Relaxed structures: P-4m2 InGaAs2(100) [zincblende (110)] on P213 FeSi(100)

3 cells of InGaAs2(100) on 4 of FeSi(100), with [001] along [011]; the film is strained by +4.9% and +0.4% in the plane and −1.9% along its normal. The learned potential PET-MAD placed the film on the substrate, for up to three pairs of terminations. DFT then relaxed up to 6 Å on each side of the interface, with the rest of the substrate held and the rest of the film rigid, and the same atoms of each slab alone.

The interface (36 As, 88 Fe, 18 Ga, 18 In and 88 Si atoms), relaxed in r2SCAN+rVV10:
248
Lattice="4.3987 4.3987 0 -8.7973 8.7973 0 0 0 60.48" pbc="T T F"
Si -0.514 1.784 6.753
Fe 1.69 2.608 6.787
Si -4.913 6.183 6.753
Si -0.514 6.183 6.753
Fe -2.708 7.007 6.787
Fe 1.69 7.007 6.787
Si -4.913 10.582 6.753
Fe -2.708 11.405 6.787
Si -2.601 4.802 7.419
Si 1.798 4.802 7.419
Si -6.999 9.201 7.419
Si -2.601 9.201 7.419
Fe -0.46 3.939 7.63
Fe 3.939 3.939 7.63
Fe -4.859 8.338 7.63
Fe -0.46 8.338 7.63
Fe 0.48 1.694 8.861
Si -1.795 2.604 8.898
Si 2.604 2.604 8.898
Fe -3.919 6.093 8.861
Fe 0.48 6.093 8.861
Si -6.193 7.003 8.898
Si -1.795 7.003 8.898
Fe -3.919 10.491 8.861
Si 0.401 3.992 9.724
Si -3.997 8.391 9.724
Si 0.401 8.391 9.724
Si -3.997 12.789 9.724
Fe -1.707 4.891 9.816
Fe 2.691 4.891 9.816
Fe -6.106 9.29 9.816
Fe -1.707 9.29 9.816
Fe 1.706 2.692 11.014
Fe -2.693 7.09 11.014
Fe 1.706 7.09 11.014
Fe -2.693 11.489 11.014
Si -0.408 1.797 11.111
Si -4.806 6.195 11.111
Si -0.408 6.195 11.111
Si -4.806 10.594 11.111
Si -2.601 4.8 11.907
Si 1.798 4.8 11.907
Si -6.999 9.199 11.907
Si -2.601 9.199 11.907
Fe -0.497 3.902 12.002
Fe 3.902 3.902 12.002
Fe -4.895 8.301 12.002
Fe -0.497 8.301 12.002
Fe 0.497 1.703 13.208
Fe -3.902 6.101 13.208
Fe 0.497 6.101 13.208
Fe -3.902 10.5 13.208
Si -1.798 2.601 13.304
Si 2.601 2.601 13.304
Si -6.197 6.999 13.304
Si -1.798 6.999 13.304
Si -3.997 3.997 14.106
Si 0.401 3.997 14.106
Si -8.396 8.396 14.106
Si -3.997 8.396 14.106
Fe -1.703 4.895 14.201
Fe 2.696 4.895 14.201
Fe -6.101 9.294 14.201
Fe -1.703 9.294 14.201
Fe -2.696 2.696 15.408
Fe 1.703 2.696 15.408
Fe -7.095 7.095 15.408
Fe -2.696 7.095 15.408
Si -0.401 1.798 15.503
Si -4.8 6.197 15.503
Si -0.401 6.197 15.503
Si -4.8 10.595 15.503
Si -2.601 4.8 16.306
Si 1.798 4.8 16.306
Si -6.999 9.199 16.306
Si -2.601 9.199 16.306
Fe -0.497 3.902 16.401
Fe 3.902 3.902 16.401
Fe -4.895 8.301 16.401
Fe -0.497 8.301 16.401
Fe 0.497 1.703 17.607
Fe -3.902 6.101 17.607
Fe 0.497 6.101 17.607
Fe -3.902 10.5 17.607
Si -1.798 2.601 17.702
Si 2.601 2.601 17.702
Si -6.197 6.999 17.702
Si -1.798 6.999 17.702
Si -3.997 3.997 18.505
Si 0.401 3.997 18.505
Si -8.396 8.396 18.505
Si -3.997 8.396 18.505
Fe -1.703 4.895 18.6
Fe 2.696 4.895 18.6
Fe -6.101 9.294 18.6
Fe -1.703 9.294 18.6
Fe -2.696 2.696 19.806
Fe 1.703 2.696 19.806
Fe -7.095 7.095 19.806
Fe -2.696 7.095 19.806
Si -0.401 1.798 19.901
Si -4.8 6.197 19.901
Si -0.401 6.197 19.901
Si -4.8 10.595 19.901
Si -2.601 4.8 20.704
Si 1.798 4.8 20.704
Si -6.999 9.199 20.704
Si -2.601 9.199 20.704
Fe -0.497 3.902 20.799
Fe 3.902 3.902 20.799
Fe -4.895 8.301 20.799
Fe -0.497 8.301 20.799
Fe 0.497 1.703 22.006
Fe -3.902 6.101 22.006
Fe 0.497 6.101 22.006
Fe -3.902 10.5 22.006
Si -1.798 2.601 22.101
Si 2.601 2.601 22.101
Si -6.197 6.999 22.101
Si -1.798 6.999 22.101
Si -3.997 3.997 22.904
Si 0.401 3.997 22.904
Si -8.396 8.396 22.904
Si -3.997 8.396 22.904
Fe -1.703 4.895 22.999
Fe 2.696 4.895 22.999
Fe -6.101 9.294 22.999
Fe -1.703 9.294 22.999
Fe -2.696 2.696 24.205
Fe 1.703 2.696 24.205
Fe -7.095 7.095 24.205
Fe -2.696 7.095 24.205
Si -0.401 1.798 24.3
Si -4.8 6.197 24.3
Si -0.401 6.197 24.3
Si -4.8 10.595 24.3
Si -2.606 4.796 25.113
Si 1.792 4.802 25.11
Si -7.009 9.206 25.097
Si -2.597 9.19 25.097
Fe -0.5 3.896 25.204
Fe 3.895 3.903 25.19
Fe -4.893 8.305 25.179
Fe -0.491 8.296 25.197
Fe 0.484 1.71 26.414
Fe -3.911 6.104 26.401
Fe 0.495 6.089 26.411
Fe -3.899 10.504 26.375
Si -1.804 2.606 26.528
Si 2.574 2.623 26.5
Si -6.175 6.997 26.467
Si -1.799 7.008 26.508
Si 0.349 3.975 27.348
Si -4.021 8.379 27.302
Si 0.387 8.39 27.341
Fe -6.118 9.299 27.328
Fe -1.72 9.307 27.34
Si -3.991 12.783 27.272
Fe -1.756 4.91 27.376
Fe 2.723 4.894 27.403
Fe 1.717 2.635 28.646
Fe -2.762 7.048 28.612
Fe 1.706 7.038 28.624
Fe -7.046 7.071 28.577
Si -4.743 10.574 28.567
Si -0.438 6.178 28.736
Si -4.828 6.152 28.836
Si -0.473 1.792 28.939
Si -7.198 9.251 29.33
Si 1.645 4.817 29.374
Si -2.749 9.351 29.351
Si -2.756 4.803 29.516
Fe -0.64 8.318 29.532
Fe -0.571 4.012 29.571
Fe -4.896 8.504 29.614
Fe -4.898 12.625 29.655
As -5.807 10.653 30.812
Ga -7.222 7.327 30.909
As -2.551 7.622 30.892
Ga 0.412 7.386 31.329
Ga 3.015 4.88 31.536
As 0.399 4.918 31.563
In -3.771 6.89 33.173
As -6.4 7.305 33.225
In -6.692 9.955 33.286
As -3.499 4.266 33.399
As -0.5 1.412 33.56
In -0.934 3.98 33.586
As -2.628 8.143 35.26
Ga -3.031 10.639 35.302
As -5.495 11.085 35.336
Ga 2.8 4.714 35.441
As 0.378 5.269 35.439
Ga -0.16 7.703 35.394
As -0.559 1.388 37.387
In -0.853 4.027 37.386
As -3.491 4.32 37.387
In -3.786 6.959 37.386
As -6.424 7.253 37.387
In -6.718 9.891 37.386
Ga 2.807 4.771 39.413
As 0.339 5.234 39.413
Ga -0.125 7.703 39.413
As -2.594 8.167 39.413
Ga -3.058 10.636 39.413
As -5.526 11.099 39.413
As -0.559 1.388 41.438
In -0.853 4.027 41.438
As -3.491 4.32 41.438
In -3.786 6.959 41.438
As -6.424 7.253 41.438
In -6.718 9.891 41.438
Ga 2.807 4.771 43.464
As 0.339 5.234 43.464
Ga -0.125 7.703 43.464
As -2.594 8.167 43.464
Ga -3.058 10.636 43.464
As -5.526 11.099 43.464
As -0.559 1.388 45.49
In -0.853 4.027 45.49
As -3.491 4.32 45.49
In -3.786 6.959 45.49
As -6.424 7.253 45.49
In -6.718 9.891 45.49
Ga 2.807 4.771 47.516
As 0.339 5.234 47.516
Ga -0.125 7.703 47.516
As -2.594 8.167 47.516
Ga -3.058 10.636 47.516
As -5.526 11.099 47.516
As -0.583 1.374 49.548
In -0.864 4.025 49.524
As -3.515 4.306 49.548
In -3.797 6.957 49.524
As -6.448 7.239 49.548
In -6.729 9.89 49.524
Ga 2.818 4.765 51.625
As 0.349 5.23 51.591
Ga -0.115 7.698 51.625
As -2.584 8.162 51.591
Ga -3.047 10.63 51.625
As -5.516 11.095 51.591
In -1.156 3.731 53.109
In -4.089 6.664 53.109
In -7.021 9.596 53.109
As -0.691 1.262 53.752
As -3.623 4.194 53.752
As -6.556 7.127 53.752

The strained slab of P-4m2 InGaAs2(100) [zincblende (110)] alone (36 As, 18 Ga and 18 In atoms), relaxed in r2SCAN+rVV10:
72
Lattice="4.3987 4.3987 0 -8.7973 8.7973 0 0 0 35.84" pbc="T T F"
As 0.239 5.139 6.575
As -2.694 8.072 6.575
As -5.627 11.004 6.575
Ga 2.487 4.455 7.337
Ga -0.446 7.387 7.337
Ga -3.379 10.319 7.337
In -0.878 4.023 8.727
In -3.811 6.955 8.727
In -6.743 9.887 8.726
As -0.577 1.392 8.894
As -3.509 4.324 8.894
As -6.442 7.257 8.893
As 0.286 5.189 10.842
As -2.647 8.122 10.842
As -5.579 11.054 10.842
Ga 2.763 4.734 10.905
Ga -0.17 7.667 10.906
Ga -3.102 10.6 10.905
As -0.601 1.372 12.902
In -0.896 4.011 12.902
As -3.534 4.304 12.902
In -3.828 6.943 12.902
As -6.466 7.237 12.902
In -6.761 9.876 12.902
Ga 2.765 4.755 14.928
As 0.296 5.219 14.928
Ga -0.168 7.687 14.928
As -2.636 8.151 14.928
Ga -3.1 10.62 14.928
As -5.569 11.084 14.928
As -0.601 1.372 16.954
In -0.896 4.011 16.954
As -3.534 4.304 16.954
In -3.828 6.943 16.954
As -6.466 7.237 16.954
In -6.761 9.876 16.954
Ga 2.765 4.755 18.98
As 0.296 5.219 18.98
Ga -0.168 7.687 18.98
As -2.636 8.151 18.98
Ga -3.1 10.62 18.98
As -5.569 11.084 18.98
As -0.601 1.372 21.006
In -0.896 4.011 21.006
As -3.534 4.304 21.006
In -3.828 6.943 21.006
As -6.466 7.237 21.006
In -6.761 9.876 21.006
Ga 2.765 4.755 23.032
As 0.296 5.219 23.032
Ga -0.168 7.687 23.032
As -2.636 8.151 23.032
Ga -3.1 10.62 23.032
As -5.569 11.084 23.032
In -0.907 4.009 25.04
In -3.839 6.941 25.04
In -6.772 9.874 25.04
As -0.625 1.358 25.064
As -3.558 4.29 25.064
As -6.49 7.223 25.064
Ga 2.775 4.75 27.141
As 0.306 5.214 27.107
Ga -0.157 7.682 27.141
As -2.626 8.146 27.107
Ga -3.089 10.614 27.141
As -5.559 11.079 27.107
In -1.199 3.715 28.625
In -4.131 6.648 28.625
In -7.063 9.58 28.625
As -0.733 1.246 29.268
As -3.666 4.178 29.268
As -6.598 7.111 29.268

The interface (36 As, 88 Fe, 18 Ga, 18 In and 88 Si atoms), relaxed in r2SCAN+rVV10:
248
Lattice="4.3987 4.3987 0 -8.7973 8.7973 0 0 0 60.48" pbc="T T F"
Si -0.514 1.784 6.642
Si -4.913 6.183 6.642
Si -0.514 6.183 6.642
Si -4.913 10.582 6.642
Fe 1.69 2.608 6.676
Fe -2.708 7.007 6.676
Fe 1.69 7.007 6.676
Fe -2.708 11.405 6.676
Si -2.601 4.802 7.309
Si 1.798 4.802 7.309
Si -6.999 9.201 7.309
Si -2.601 9.201 7.309
Fe -0.46 3.939 7.519
Fe 3.939 3.939 7.519
Fe -4.859 8.338 7.519
Fe -0.46 8.338 7.519
Fe 0.48 1.694 8.75
Fe -3.919 6.093 8.75
Fe 0.48 6.093 8.75
Fe -3.919 10.491 8.75
Si -1.795 2.604 8.787
Si 2.604 2.604 8.787
Si -6.193 7.003 8.787
Si -1.795 7.003 8.787
Si 0.401 3.992 9.613
Si -3.997 8.391 9.613
Si 0.401 8.391 9.613
Si -3.997 12.789 9.613
Fe -1.707 4.891 9.705
Fe 2.691 4.891 9.705
Fe -6.106 9.29 9.705
Fe -1.707 9.29 9.705
Fe 1.706 2.692 10.903
Fe -2.693 7.09 10.903
Fe 1.706 7.09 10.903
Fe -2.693 11.489 10.903
Si -0.408 1.797 11
Si -4.806 6.195 11
Si -0.408 6.195 11
Si -4.806 10.594 11
Si -2.601 4.8 11.796
Si 1.798 4.8 11.796
Si -6.999 9.199 11.796
Si -2.601 9.199 11.796
Fe -0.497 3.902 11.891
Fe 3.902 3.902 11.891
Fe -4.895 8.301 11.891
Fe -0.497 8.301 11.891
Fe 0.497 1.703 13.097
Fe -3.902 6.101 13.097
Fe 0.497 6.101 13.097
Fe -3.902 10.5 13.097
Si -1.798 2.601 13.193
Si 2.601 2.601 13.193
Si -6.197 6.999 13.193
Si -1.798 6.999 13.193
Si -3.997 3.997 13.995
Si 0.401 3.997 13.995
Si -8.396 8.396 13.995
Si -3.997 8.396 13.995
Fe -1.703 4.895 14.09
Fe 2.696 4.895 14.09
Fe -6.101 9.294 14.09
Fe -1.703 9.294 14.09
Fe -2.696 2.696 15.297
Fe 1.703 2.696 15.297
Fe -7.095 7.095 15.297
Fe -2.696 7.095 15.297
Si -0.401 1.798 15.392
Si -4.8 6.197 15.392
Si -0.401 6.197 15.392
Si -4.8 10.595 15.392
Si -2.601 4.8 16.195
Si 1.798 4.8 16.195
Si -6.999 9.199 16.195
Si -2.601 9.199 16.195
Fe -0.497 3.902 16.29
Fe 3.902 3.902 16.29
Fe -4.895 8.301 16.29
Fe -0.497 8.301 16.29
Fe 0.497 1.703 17.496
Fe -3.902 6.101 17.496
Fe 0.497 6.101 17.496
Fe -3.902 10.5 17.496
Si -1.798 2.601 17.591
Si 2.601 2.601 17.591
Si -6.197 6.999 17.591
Si -1.798 6.999 17.591
Si -3.997 3.997 18.394
Si 0.401 3.997 18.394
Si -8.396 8.396 18.394
Si -3.997 8.396 18.394
Fe -1.703 4.895 18.489
Fe 2.696 4.895 18.489
Fe -6.101 9.294 18.489
Fe -1.703 9.294 18.489
Fe -2.696 2.696 19.695
Fe 1.703 2.696 19.695
Fe -7.095 7.095 19.695
Fe -2.696 7.095 19.695
Si -0.401 1.798 19.791
Si -4.8 6.197 19.791
Si -0.401 6.197 19.791
Si -4.8 10.595 19.791
Si -2.601 4.8 20.593
Si 1.798 4.8 20.593
Si -6.999 9.199 20.593
Si -2.601 9.199 20.593
Fe -0.497 3.902 20.688
Fe 3.902 3.902 20.688
Fe -4.895 8.301 20.688
Fe -0.497 8.301 20.688
Fe 0.497 1.703 21.895
Fe -3.902 6.101 21.895
Fe 0.497 6.101 21.895
Fe -3.902 10.5 21.895
Si -1.798 2.601 21.99
Si 2.601 2.601 21.99
Si -6.197 6.999 21.99
Si -1.798 6.999 21.99
Si -3.997 3.997 22.793
Si 0.401 3.997 22.793
Si -8.396 8.396 22.793
Si -3.997 8.396 22.793
Fe -1.703 4.895 22.888
Fe 2.696 4.895 22.888
Fe -6.101 9.294 22.888
Fe -1.703 9.294 22.888
Fe -2.696 2.696 24.094
Fe 1.703 2.696 24.094
Fe -7.095 7.095 24.094
Fe -2.696 7.095 24.094
Si -0.401 1.798 24.189
Si -4.8 6.197 24.189
Si -0.401 6.197 24.189
Si -4.8 10.595 24.189
Si -2.608 4.803 24.999
Si 1.789 4.807 24.989
Si -6.996 9.191 24.983
Si -2.605 9.194 25.003
Fe -0.501 3.906 25.08
Fe 3.907 3.909 25.067
Fe -4.888 8.296 25.083
Fe -0.5 8.295 25.094
Fe 0.502 1.709 26.26
Fe -3.905 6.091 26.303
Fe 0.483 6.11 26.303
Fe -3.905 10.502 26.293
Si -6.173 11.402 26.349
Si -1.821 2.626 26.385
Si -6.193 7.005 26.401
Si -1.813 7.012 26.418
Si 0.4 3.992 27.173
Fe 2.689 4.912 27.219
Si -4.012 8.384 27.236
Si 0.352 8.38 27.238
Fe -6.111 9.309 27.205
Si -4.011 12.772 27.189
Fe -1.69 4.898 27.289
Fe -1.747 9.302 27.263
Fe 1.77 2.689 28.443
Si -0.332 1.784 28.464
Fe -2.709 7.023 28.526
Fe 1.714 7.041 28.526
Fe -2.747 11.428 28.523
Si -4.838 6.168 28.652
Si -4.826 10.549 28.719
Si -0.46 6.199 28.775
Si 1.618 4.86 29.231
Si -7.128 9.364 29.188
Si -2.757 4.803 29.28
Fe -5.076 8.335 29.428
Si -2.753 9.203 29.376
Fe -0.503 3.819 29.505
Fe 3.96 4.101 29.494
Fe -0.547 8.4 29.511
As -1.349 1.818 30.766
As -7.115 7.712 30.828
In 1.735 2.827 30.98
In -3.795 7.442 31.352
In -1.244 5.213 31.483
As -4.089 4.79 31.556
Ga -3.466 11.329 33.189
As 2.851 3.13 33.285
Ga 2.36 5.617 33.252
As -3.013 8.882 33.406
As -0.075 6.077 33.577
Ga -0.602 8.481 33.668
In 1.643 1.888 35.33
As -0.996 2.146 35.336
As -6.935 8.028 35.295
In -4.311 7.789 35.403
In -1.319 4.739 35.452
As -3.907 5.186 35.525
As 2.814 3.082 37.411
Ga 2.35 5.55 37.411
As -0.119 6.014 37.411
Ga -0.582 8.483 37.411
As -3.051 8.947 37.411
Ga -3.515 11.415 37.411
In 1.622 1.874 39.437
As -1.016 2.167 39.437
In -1.31 4.806 39.437
As -3.948 5.1 39.437
In -4.243 7.739 39.437
As -6.881 8.032 39.437
As 2.814 3.082 41.463
Ga 2.35 5.55 41.463
As -0.119 6.014 41.463
Ga -0.582 8.483 41.463
As -3.051 8.947 41.463
Ga -3.515 11.415 41.463
In 1.622 1.874 43.489
As -1.016 2.167 43.489
In -1.31 4.806 43.489
As -3.948 5.1 43.489
In -4.243 7.739 43.489
As -6.881 8.032 43.489
As 2.814 3.082 45.515
Ga 2.35 5.55 45.515
As -0.119 6.014 45.515
Ga -0.582 8.483 45.515
As -3.051 8.947 45.515
Ga -3.515 11.415 45.515
In 1.622 1.874 47.541
As -1.016 2.167 47.541
In -1.31 4.806 47.541
As -3.948 5.1 47.541
In -4.243 7.739 47.541
As -6.881 8.032 47.541
Ga 2.349 5.527 49.542
Ga -0.584 8.46 49.542
Ga -3.516 11.392 49.542
As 2.801 3.047 49.598
As -0.131 5.979 49.598
As -3.064 8.911 49.598
As -0.994 2.18 51.555
As -3.927 5.112 51.555
As -6.859 8.045 51.555
In 1.643 1.882 51.721
In -1.29 4.814 51.721
In -4.222 7.747 51.721
Ga 2.085 5.26 53.132
Ga -0.847 8.193 53.132
Ga -3.78 11.125 53.132
As 2.759 3.001 53.875
As -0.173 5.933 53.875
As -3.106 8.866 53.875

The strained slab of P-4m2 InGaAs2(100) [zincblende (110)] alone (36 As, 18 Ga and 18 In atoms), relaxed in r2SCAN+rVV10:
72
Lattice="4.3987 4.3987 0 -8.7973 8.7973 0 0 0 35.84" pbc="T T F"
As -1.158 2.066 6.583
As -4.09 4.999 6.583
As -7.023 7.931 6.583
In 1.308 1.6 7.217
In -1.624 4.532 7.217
In -4.557 7.465 7.217
As 2.812 3.104 8.723
Ga 2.353 5.577 8.704
As -0.12 6.036 8.723
Ga -0.579 8.509 8.704
As -3.052 8.969 8.723
Ga -3.512 11.442 8.704
In 1.601 1.896 10.789
As -1.048 2.179 10.781
In -1.331 4.828 10.789
As -3.981 5.111 10.781
In -4.263 7.761 10.789
As -6.913 8.044 10.781
As 2.801 3.1 12.808
Ga 2.337 5.569 12.808
As -0.131 6.033 12.808
Ga -0.595 8.501 12.808
As -3.064 8.965 12.808
Ga -3.528 11.434 12.808
In 1.609 1.892 14.834
As -1.029 2.186 14.834
In -1.323 4.825 14.834
As -3.961 5.118 14.834
In -4.256 7.757 14.834
As -6.894 8.051 14.834
As 2.801 3.1 16.86
Ga 2.337 5.569 16.859
As -0.131 6.033 16.86
Ga -0.595 8.501 16.859
As -3.064 8.965 16.86
Ga -3.528 11.434 16.859
In 1.609 1.892 18.885
As -1.029 2.186 18.885
In -1.323 4.825 18.885
As -3.961 5.118 18.885
In -4.256 7.757 18.885
As -6.894 8.051 18.885
As 2.801 3.1 20.911
Ga 2.337 5.569 20.911
As -0.131 6.033 20.911
Ga -0.595 8.501 20.911
As -3.064 8.965 20.911
Ga -3.528 11.434 20.911
In 1.609 1.892 22.937
As -1.029 2.186 22.937
In -1.323 4.825 22.937
As -3.961 5.118 22.937
In -4.256 7.757 22.937
As -6.894 8.051 22.937
Ga 2.336 5.546 24.939
Ga -0.596 8.479 24.939
Ga -3.529 11.411 24.939
As 2.788 3.065 24.994
As -0.144 5.998 24.994
As -3.077 8.93 24.994
As -1.007 2.199 26.951
As -3.94 5.131 26.951
As -6.872 8.063 26.951
In 1.63 1.901 27.118
In -1.303 4.833 27.118
In -4.235 7.766 27.118
Ga 2.072 5.279 28.528
Ga -0.86 8.211 28.528
Ga -3.793 11.144 28.528
As 2.746 3.019 29.272
As -0.186 5.952 29.272
As -3.119 8.884 29.272
